Relaxed structures: Fm-3m Al(110) on Fm-3m ZrO2(110)

3 cells of Al(110) on 2 of ZrO2(110), with [1-1-2] along [001]; the film is strained by +4.3% and +4.3% in the plane and −2.6% along its normal. The learned potential PET-MAD placed the film on the substrate, for up to three pairs of terminations. DFT then relaxed up to 6 Å on each side of the interface, with the rest of the substrate held and the rest of the film rigid, and the same atoms of each slab alone.

The interface (Al27O44Zr22), relaxed in r2SCAN+rVV10:
93
Lattice="0 5.0807 0 -7.1852 0 0 0 0 44.8" pbc="T T F"
O -5.389 1.227 6.884
O -1.796 1.227 6.884
O -5.389 3.863 6.883
O -1.797 3.863 6.883
Zr -7.184 5.079 7.147
Zr -3.592 5.079 7.147
Zr -5.387 2.539 8.538
Zr -1.795 2.539 8.538
O -7.184 1.272 8.72
O -3.592 1.272 8.72
O -7.184 3.796 8.719
O -3.591 3.796 8.719
O -5.388 1.271 10.514
O -1.796 1.271 10.514
O -5.389 3.819 10.514
O -1.796 3.819 10.514
Zr -3.593 0 10.587
Zr 0 0 10.587
O -3.593 1.27 12.303
O 0 1.27 12.303
Zr -5.389 2.54 12.303
Zr -1.796 2.54 12.303
O -3.593 3.811 12.303
O 0 3.811 12.303
Zr -3.593 0 14.099
Zr 0 0 14.099
O -5.389 1.27 14.099
O -1.796 1.27 14.099
O -5.389 3.811 14.099
O -1.796 3.811 14.099
O -3.593 1.27 15.895
O 0 1.27 15.895
Zr -5.389 2.54 15.895
Zr -1.796 2.54 15.895
O -3.593 3.811 15.895
O 0 3.811 15.895
Zr -3.593 0 17.691
Zr 0 0 17.691
O -5.389 1.27 17.691
O -1.796 1.27 17.691
O -5.389 3.811 17.691
O -1.796 3.811 17.691
O -3.593 1.27 19.488
O 0 1.27 19.488
Zr -5.389 2.54 19.488
Zr -1.796 2.54 19.488
O -3.593 3.811 19.488
O 0 3.811 19.488
O -1.826 1.341 21.229
O -5.399 3.89 21.198
Zr -3.569 0.008 21.28
Zr -0.012 0.003 21.26
O -5.365 1.334 21.354
O -1.779 3.879 21.367
O -0.138 1.22 23.059
Zr -5.368 2.547 23.062
O -7.042 3.747 23.095
O -3.713 3.751 23.064
O -3.466 1.184 23.156
Zr -1.819 2.55 23.166
O -1.816 4.019 24.639
Zr -0.042 0.006 24.746
O -5.433 1.33 24.797
Zr -3.576 5.073 24.904
O -1.778 1.441 25.13
O -5.319 3.828 25.119
Al -5.318 2.429 26.313
Al -2.104 1.828 26.905
Al -6.92 0.256 27.467
Al -2.288 4.331 28.13
Al -4.406 0.969 28.306
Al -7.021 2.77 28.399
Al -4.583 3.543 29.621
Al -2.194 1.866 29.698
Al -7.017 0.235 29.913
Al -4.569 1.048 31.118
Al -7.003 2.769 31.136
Al -2.232 4.412 31.064
Al -6.99 0.211 32.463
Al -2.2 1.904 32.463
Al -4.595 3.598 32.463
Al -4.596 1.055 33.86
Al -6.991 2.749 33.86
Al -2.201 4.442 33.86
Al -6.991 0.209 35.172
Al -2.2 1.902 35.172
Al -4.596 3.596 35.172
Al -4.596 1.055 36.651
Al -6.991 2.749 36.651
Al -2.201 4.442 36.651
Al -6.989 0.207 37.865
Al -2.198 1.901 37.865
Al -4.593 3.594 37.865

The strained slab of Fm-3m Al(110) alone (Al27), relaxed in r2SCAN+rVV10:
27
Lattice="0 5.0807 0 -7.1852 0 0 0 0 24" pbc="T T F"
Al -7.105 0.195 6.596
Al -2.315 1.889 6.597
Al -4.71 3.582 6.597
Al -4.71 1.043 7.845
Al -7.105 2.736 7.845
Al -2.315 4.43 7.845
Al -7.105 0.197 9.276
Al -2.314 1.89 9.276
Al -4.71 3.584 9.276
Al -4.709 1.044 10.626
Al -7.104 2.738 10.626
Al -2.314 4.432 10.626
Al -7.104 0.199 11.992
Al -2.314 1.892 11.992
Al -4.709 3.586 11.992
Al -4.71 1.043 13.389
Al -7.106 2.736 13.389
Al -2.315 4.43 13.389
Al -7.105 0.196 14.701
Al -2.315 1.89 14.701
Al -4.71 3.584 14.701
Al -4.71 1.043 16.18
Al -7.105 2.737 16.18
Al -2.315 4.43 16.18
Al -7.103 0.195 17.394
Al -2.313 1.889 17.394
Al -4.708 3.582 17.394
